Relaxed structures: Fm-3m KI(110) on Fm-3m Cs2PtCl6(110)

2 cells of KI(110) on 1 of Cs2PtCl6(110), with [001] along [1-10]; the film is strained by +2.4% and +2.4% in the plane and −1.7% along its normal. The learned potential PET-MAD placed the film on the substrate, for up to three pairs of terminations. DFT then relaxed up to 6 Å on each side of the interface, with the rest of the substrate held and the rest of the film rigid, and the same atoms of each slab alone.

The interface (36 Cl, 12 Cs, 16 I, 16 K and 6 Pt atoms), relaxed in r2SCAN+rVV10:
86
Lattice="7.1792 0 0 0 10.153 0 0 0 53.76" pbc="T T F"
Cl 1.934 5.071 6.821
Cl 5.24 5.074 6.816
Cs 0.004 2.634 8.479
Cl 3.589 2.735 8.46
Pt 3.588 5.075 8.46
Cl 3.586 7.416 8.456
Cs 0 7.516 8.484
Cl 1.934 5.073 10.131
Cl 5.246 5.074 10.127
Cl 1.645 10.152 10.376
Cl 5.535 10.151 10.376
Pt 0.001 0.001 12.044
Cl 0 2.339 12.043
Cl 0 7.816 12.046
Cs 3.59 2.548 12.056
Cs 3.593 7.604 12.053
Cl 1.654 0 13.701
Cl 5.526 0 13.701
Cl 1.936 5.077 13.983
Cl 5.243 5.077 13.983
Cs 0 2.538 15.636
Cl 3.59 2.738 15.636
Pt 3.59 5.077 15.636
Cl 3.59 7.415 15.636
Cs 0 7.615 15.636
Cl 1.936 5.077 17.29
Cl 5.243 5.077 17.29
Cl 1.654 0 17.572
Cl 5.526 0 17.572
Pt 0 0 19.226
Cl 0 2.339 19.226
Cs 3.59 2.538 19.226
Cs 3.59 7.615 19.226
Cl 0 7.814 19.226
Cl 1.654 0 20.88
Cl 5.526 0 20.88
Cl 1.936 5.077 21.162
Cl 5.243 5.077 21.162
Cs 7.178 2.53 22.819
Cl 3.589 2.741 22.805
Pt 3.589 5.078 22.812
Cl 3.589 7.415 22.803
Cs 7.178 7.626 22.821
Cl 1.935 5.08 24.47
Cl 5.242 5.08 24.471
Cl 1.652 0.004 24.737
Cl 5.515 0.003 24.735
Pt 7.172 0.007 26.414
Cl 7.172 2.35 26.434
Cs 3.583 2.468 26.358
Cs 3.585 7.695 26.361
Cl 7.173 7.816 26.443
Cl 1.617 0.011 28.077
Cl 5.547 0.01 28.076
K 7.165 2.382 29.863
K 7.167 7.81 29.868
I 3.575 2.673 30.045
I 3.576 7.524 30.052
I 7.161 5.097 32.221
K 3.572 0.023 32.316
I 7.162 0.022 32.372
K 3.571 5.097 32.428
I 3.571 2.56 34.779
K 7.16 2.56 34.779
I 3.571 7.637 34.779
K 7.16 7.637 34.779
K 3.571 0.022 37.217
I 7.16 0.022 37.217
K 3.571 5.099 37.217
I 7.16 5.099 37.217
I 3.571 2.56 39.654
K 7.16 2.56 39.654
I 3.571 7.637 39.654
K 7.16 7.637 39.654
K 3.571 0.022 42.09
I 7.16 0.022 42.09
K 3.571 5.099 42.09
I 7.16 5.099 42.09
I 3.572 2.562 44.532
I 3.572 7.639 44.532
K 7.166 2.562 44.576
K 7.166 7.638 44.576
K 3.573 0.023 46.826
K 3.573 5.1 46.826
I 7.159 0.025 46.935
I 7.159 5.101 46.935

The strained slab of Fm-3m KI(110) alone (16 I and 16 K atoms), relaxed in r2SCAN+rVV10:
32
Lattice="7.1792 0 0 0 10.153 0 0 0 30.24" pbc="T T F"
I 3.565 2.561 6.615
I 3.568 7.642 6.62
K 7.163 2.558 6.721
K 7.155 7.641 6.73
K 3.568 0.021 8.976
I 7.157 0.028 9.033
K 3.569 5.1 8.973
I 7.16 5.103 9.031
I 3.566 2.562 11.47
K 7.156 2.562 11.47
I 3.566 7.638 11.47
K 7.156 7.638 11.47
K 3.566 0.023 13.907
I 7.156 0.023 13.907
K 3.566 5.1 13.907
I 7.156 5.1 13.907
I 3.566 2.562 16.344
K 7.156 2.562 16.344
I 3.566 7.638 16.344
K 7.156 7.638 16.344
K 3.566 0.023 18.781
I 7.156 0.023 18.781
K 3.566 5.1 18.781
I 7.156 5.1 18.781
I 3.567 2.563 21.222
I 3.567 7.64 21.222
K 7.162 2.563 21.267
K 7.162 7.639 21.267
K 3.568 0.025 23.516
K 3.568 5.101 23.516
I 7.154 0.026 23.626
I 7.154 5.102 23.626
